Relaxed crystal structures

Ca3PbTe4 (Pmmm), relaxed in r2SCAN+rVV10:
{"group": "Pmmm", "cell": {"a": 4.517, "b": 6.393, "c": 9.057}, "sites": [["Ca", "1a", 0, 0, 0], ["Ca", "2t", 0.5, 0.5, 0.2489], ["Pb", "1c", 0, 0, 0.5], ["Te", "1e", 0, 0.5, 0], ["Te", "1g", 0, 0.5, 0.5], ["Te", "2s", 0.5, 0, 0.2445]]}

Tl4PbTe3 (I4/mcm), relaxed in r2SCAN+rVV10:
{"group": "I4/mcm", "cell": {"a": 8.87, "c": 13.138}, "sites": [["Tl", "16l", 0.146, 0.646, 0.1604], ["Pb", "4c", 0, 0, 0], ["Te", "4a", 0, 0, 0.25], ["Te", "8h", 0.3356, 0.8356, 0]]}

Tl9BiTe6 (I4/m), relaxed in r2SCAN+rVV10:
{"group": "I4/m", "cell": {"a": 8.878, "c": 13.17}, "sites": [["Tl", "16i", 0.1504, 0.6426, 0.1595], ["Bi", "2a", 0, 0, 0], ["Tl", "2b", 0, 0, 0.5], ["Te", "4e", 0, 0, 0.2404], ["Te", "8h", 0.3258, 0.8474, 0]]}

Sr3PbTe4 (R-3m), relaxed in r2SCAN+rVV10:
{"group": "R-3m", "cell": {"a": 4.686, "c": 45.972}, "sites": [["Pb", "3a", 0, 0, 0], ["Sr", "3b", 0, 0, 0.5], ["Sr", "6c", 0, 0, 0.2508], ["Te", "6c", 0, 0, 0.1246], ["Te", "6c", 0, 0, 0.3738]]}

TlCu2TaTe4 (Ama2), relaxed in r2SCAN+rVV10:
{"group": "Ama2", "cell": {"a": 8.067, "b": 19.944, "c": 5.857}, "sites": [["Tl", "4b", 0.25, 0.8144, 0.255], ["Cu", "4a", 0, 0, 0.0199], ["Cu", "4b", 0.25, 0.1072, 0.5309], ["Ta", "4b", 0.25, 0.1063, 0.0322], ["Te", "4b", 0.25, 0.9977, 0.2951], ["Te", "4b", 0.25, 0.2151, 0.2811], ["Te", "8c", 0.9835, 0.1079, 0.776]]}

Ba3PbTe4 (Cmcm), relaxed in r2SCAN+rVV10:
{"group": "Cmcm", "cell": {"a": 13.788, "b": 13.795, "c": 6.899}, "sites": [["Pb", "4c", 0, 0.1213, 0.25], ["Ba", "4c", 0, 0.6284, 0.25], ["Ba", "8g", 0.2515, 0.3757, 0.25], ["Te", "4c", 0, 0.8842, 0.25], ["Te", "4c", 0, 0.3702, 0.25], ["Te", "8g", 0.2432, 0.1255, 0.25]]}

Ba3SnTe4 (Pmm2), relaxed in r2SCAN:
{"group": "Pmm2", "cell": {"a": 4.891, "b": 9.792, "c": 7.007}, "sites": [["Ba", "1a", 0, 0, 0], ["Ba", "2h", 0.5, 0.2534, 0.4957], ["Sn", "1b", 0, 0.5, 0.0263], ["Te", "1a", 0, 0, 0.4999], ["Te", "1b", 0, 0.5, 0.4466], ["Te", "2h", 0.5, 0.265, -0.0019]]}

NaTlGa2Te4 (P4/mcc), relaxed in r2SCAN:
{"group": "P4/mcc", "cell": {"a": 8.426, "c": 6.875}, "sites": [["Tl", "2a", 0, 0, 0.25], ["Na", "2c", 0.5, 0.5, 0.25], ["Ga", "4f", 0, 0.5, 0.25], ["Te", "8m", 0.1746, 0.6644, 0]]}

BaSr2PbTe4 (Pmmm), relaxed in r2SCAN+rVV10:
{"group": "Pmmm", "cell": {"a": 4.743, "b": 6.728, "c": 9.516}, "sites": [["Ba", "1a", 0, 0, 0], ["Sr", "2t", 0.5, 0.5, 0.2542], ["Pb", "1c", 0, 0, 0.5], ["Te", "1e", 0, 0.5, 0], ["Te", "1g", 0, 0.5, 0.5], ["Te", "2s", 0.5, 0, 0.2631]]}

Ba2SrPbTe4 (Pmma), relaxed in r2SCAN+rVV10:
{"group": "Pmma", "cell": {"a": 13.618, "b": 4.803, "c": 9.635}, "sites": [["Ba", "2a", 0, 0, 0], ["Ba", "2f", 0.25, 0.5, 0.2563], ["Sr", "2f", 0.25, 0.5, 0.7481], ["Pb", "2c", 0, 0, 0.5], ["Te", "2e", 0.25, 0, 0.9928], ["Te", "2e", 0.25, 0, 0.5107], ["Te", "4j", 0.9955, 0.5, 0.2631]]}

RaSr2PbTe4 (Pmmm), relaxed in r2SCAN:
{"group": "Pmmm", "cell": {"a": 4.807, "b": 6.844, "c": 9.661}, "sites": [["Ra", "1a", 0, 0, 0], ["Sr", "2t", 0.5, 0.5, 0.2563], ["Pb", "1c", 0, 0, 0.5], ["Te", "1e", 0, 0.5, 0], ["Te", "1g", 0, 0.5, 0.5], ["Te", "2s", 0.5, 0, 0.2686]]}

BaSr2PbTe4 (Cmmm), relaxed in r2SCAN:
{"group": "Cmmm", "cell": {"a": 13.521, "b": 9.562, "c": 4.779}, "sites": [["Pb", "2a", 0, 0, 0], ["Ba", "2b", 0.5, 0, 0], ["Sr", "4f", 0.25, 0.25, 0.5], ["Te", "4g", 0.244, 0, 0], ["Te", "4j", 0, 0.2382, 0.5]]}

RaSr2PbTe4 (Cmmm), relaxed in r2SCAN+rVV10:
{"group": "Cmmm", "cell": {"a": 13.541, "b": 9.584, "c": 4.783}, "sites": [["Pb", "2a", 0, 0, 0], ["Ra", "2b", 0.5, 0, 0], ["Sr", "4f", 0.25, 0.25, 0.5], ["Te", "4g", 0.2415, 0, 0], ["Te", "4j", 0, 0.2331, 0.5]]}

RaBaSrPbTe4 (Pmma), relaxed in r2SCAN+rVV10:
{"group": "Pmma", "cell": {"a": 13.755, "b": 4.831, "c": 9.714}, "sites": [["Ra", "2a", 0, 0, 0], ["Ba", "2f", 0.25, 0.5, 0.2572], ["Sr", "2f", 0.25, 0.5, 0.7458], ["Pb", "2c", 0, 0, 0.5], ["Te", "2e", 0.25, 0, 0.992], ["Te", "2e", 0.25, 0, 0.5099], ["Te", "4j", 0.9955, 0.5, 0.2685]]}

RaBa2PbTe4 (Cmmm), relaxed in r2SCAN:
{"group": "Cmmm", "cell": {"a": 13.972, "b": 9.875, "c": 4.941}, "sites": [["Pb", "2a", 0, 0, 0], ["Ra", "2b", 0.5, 0, 0], ["Ba", "4f", 0.25, 0.25, 0.5], ["Te", "4g", 0.2418, 0, 0], ["Te", "4j", 0, 0.2335, 0.5]]}

Tl4SnTe3 (I4/mcm), relaxed in r2SCAN+rVV10:
{"group": "I4/mcm", "cell": {"a": 8.823, "c": 13.043}, "sites": [["Tl", "16l", 0.1456, 0.6456, 0.1608], ["Sn", "4c", 0, 0, 0], ["Te", "4a", 0, 0, 0.25], ["Te", "8h", 0.3341, 0.8341, 0]]}

BaSr2PbTe4 (Pmm2), relaxed in r2SCAN+rVV10:
{"group": "Pmm2", "cell": {"a": 4.744, "b": 9.515, "c": 6.737}, "sites": [["Ba", "1a", 0, 0, 0], ["Sr", "2h", 0.5, 0.254, 0.4989], ["Pb", "1b", 0, 0.5, 0.0138], ["Te", "1a", 0, 0, 0.5001], ["Te", "1b", 0, 0.5, 0.4917], ["Te", "2h", 0.5, 0.2631, -0.0005]]}
